Relaxed crystal structures

ThNiSbN (P4/nmm), relaxed in r2SCAN:
{"group": "P4/nmm", "origin": 2, "cell": {"a": 4.215, "c": 8.582}, "sites": [["Th", "2c", 0.25, 0.25, 0.3724], ["Ni", "2a", 0.75, 0.25, 0], ["Sb", "2c", 0.25, 0.25, 0.8481], ["N", "2b", 0.75, 0.25, 0.5]]}

NiThN2 (P4/mmm), relaxed in r2SCAN:
{"group": "P4/mmm", "cell": {"a": 3.859, "c": 3.399}, "sites": [["Th", "1d", 0.5, 0.5, 0.5], ["Ni", "1a", 0, 0, 0], ["N", "2f", 0, 0.5, 0]]}

NiThN2 (I4/mcm), relaxed in r2SCAN:
{"group": "I4/mcm", "cell": {"a": 5.449, "c": 6.897}, "sites": [["Th", "4b", 0, 0.5, 0.25], ["Ni", "4c", 0, 0, 0], ["N", "8h", 0.2275, 0.7275, 0]]}

LaNi2ThN4 (I-42m), relaxed in r2SCAN:
{"group": "I-42m", "cell": {"a": 5.432, "c": 7.053}, "sites": [["Th", "2a", 0, 0, 0], ["La", "2b", 0, 0, 0.5], ["Ni", "4d", 0, 0.5, 0.25], ["N", "8i", 0.2276, 0.2276, 0.233]]}

LaNi2ThN4 (I-42m), relaxed in PBEsol:
{"group": "I-42m", "cell": {"a": 5.379, "c": 6.974}, "sites": [["Th", "2a", 0, 0, 0], ["La", "2b", 0, 0, 0.5], ["Ni", "4d", 0, 0.5, 0.25], ["N", "8i", 0.2298, 0.2298, 0.2333]]}

Ni2Th3N5 (Immm), relaxed in r2SCAN:
{"group": "Immm", "cell": {"a": 3.865, "b": 3.472, "c": 20.266}, "sites": [["Th", "2c", 0.5, 0.5, 0], ["Th", "4i", 0, 0, 0.3181], ["Ni", "4i", 0, 0, 0.0964], ["N", "2a", 0, 0, 0], ["N", "4j", 0.5, 0, 0.0963], ["N", "4i", 0, 0, 0.1975]]}

LaNi2Th2N5 (Immm), relaxed in r2SCAN:
{"group": "Immm", "cell": {"a": 3.852, "b": 3.542, "c": 20.244}, "sites": [["La", "2c", 0.5, 0.5, 0], ["Th", "4i", 0, 0, 0.318], ["Ni", "4i", 0, 0, 0.0938], ["N", "2a", 0, 0, 0], ["N", "4j", 0.5, 0, 0.1022], ["N", "4i", 0, 0, 0.1971]]}

YNi2Th2N5 (Immm), relaxed in r2SCAN:
{"group": "Immm", "cell": {"a": 3.832, "b": 3.442, "c": 20.072}, "sites": [["Y", "2c", 0.5, 0.5, 0], ["Th", "4i", 0, 0, 0.3197], ["Ni", "4i", 0, 0, 0.092], ["N", "2a", 0, 0, 0], ["N", "4j", 0.5, 0, 0.0968], ["N", "4i", 0, 0, 0.1964]]}

LaNi2Th2N5 (Immm), relaxed in PBEsol:
{"group": "Immm", "cell": {"a": 3.813, "b": 3.525, "c": 20.02}, "sites": [["La", "2c", 0.5, 0.5, 0], ["Th", "4i", 0, 0, 0.3178], ["Ni", "4i", 0, 0, 0.0932], ["N", "2a", 0, 0, 0], ["N", "4j", 0.5, 0, 0.102], ["N", "4i", 0, 0, 0.1969]]}

AcNi2Th2N5 (Immm), relaxed in PBEsol:
{"group": "Immm", "cell": {"a": 3.845, "b": 3.576, "c": 20.104}, "sites": [["Ac", "2c", 0.5, 0.5, 0], ["Th", "4i", 0, 0, 0.3168], ["Ni", "4i", 0, 0, 0.0952], ["N", "2a", 0, 0, 0], ["N", "4j", 0.5, 0, 0.1048], ["N", "4i", 0, 0, 0.1972]]}

Ni2Th2CmN5 (Immm), relaxed in r2SCAN:
{"group": "Immm", "cell": {"a": 3.839, "b": 3.469, "c": 20.142}, "sites": [["Cm", "2c", 0.5, 0.5, 0], ["Th", "4i", 0, 0, 0.3191], ["Ni", "4i", 0, 0, 0.093], ["N", "2a", 0, 0, 0], ["N", "4j", 0.5, 0, 0.0981], ["N", "4i", 0, 0, 0.1967]]}

NiThN2 (Cmcm), relaxed in r2SCAN:
{"group": "Cmcm", "cell": {"a": 3.635, "b": 15.662, "c": 3.831}, "sites": [["Th", "4c", 0, 0.3388, 0.25], ["Ni", "4c", 0, 0.0599, 0.25], ["N", "4c", 0, 0.1863, 0.25], ["N", "4c", 0, 0.9411, 0.25]]}

NiThN2 (P-421m), relaxed in r2SCAN:
{"group": "P-42_1m", "cell": {"a": 5.443, "c": 3.471}, "sites": [["Th", "2c", 0, 0.5, 0.5253], ["Ni", "2a", 0, 0, 0], ["N", "4e", 0.2338, 0.7338, 0.0587]]}
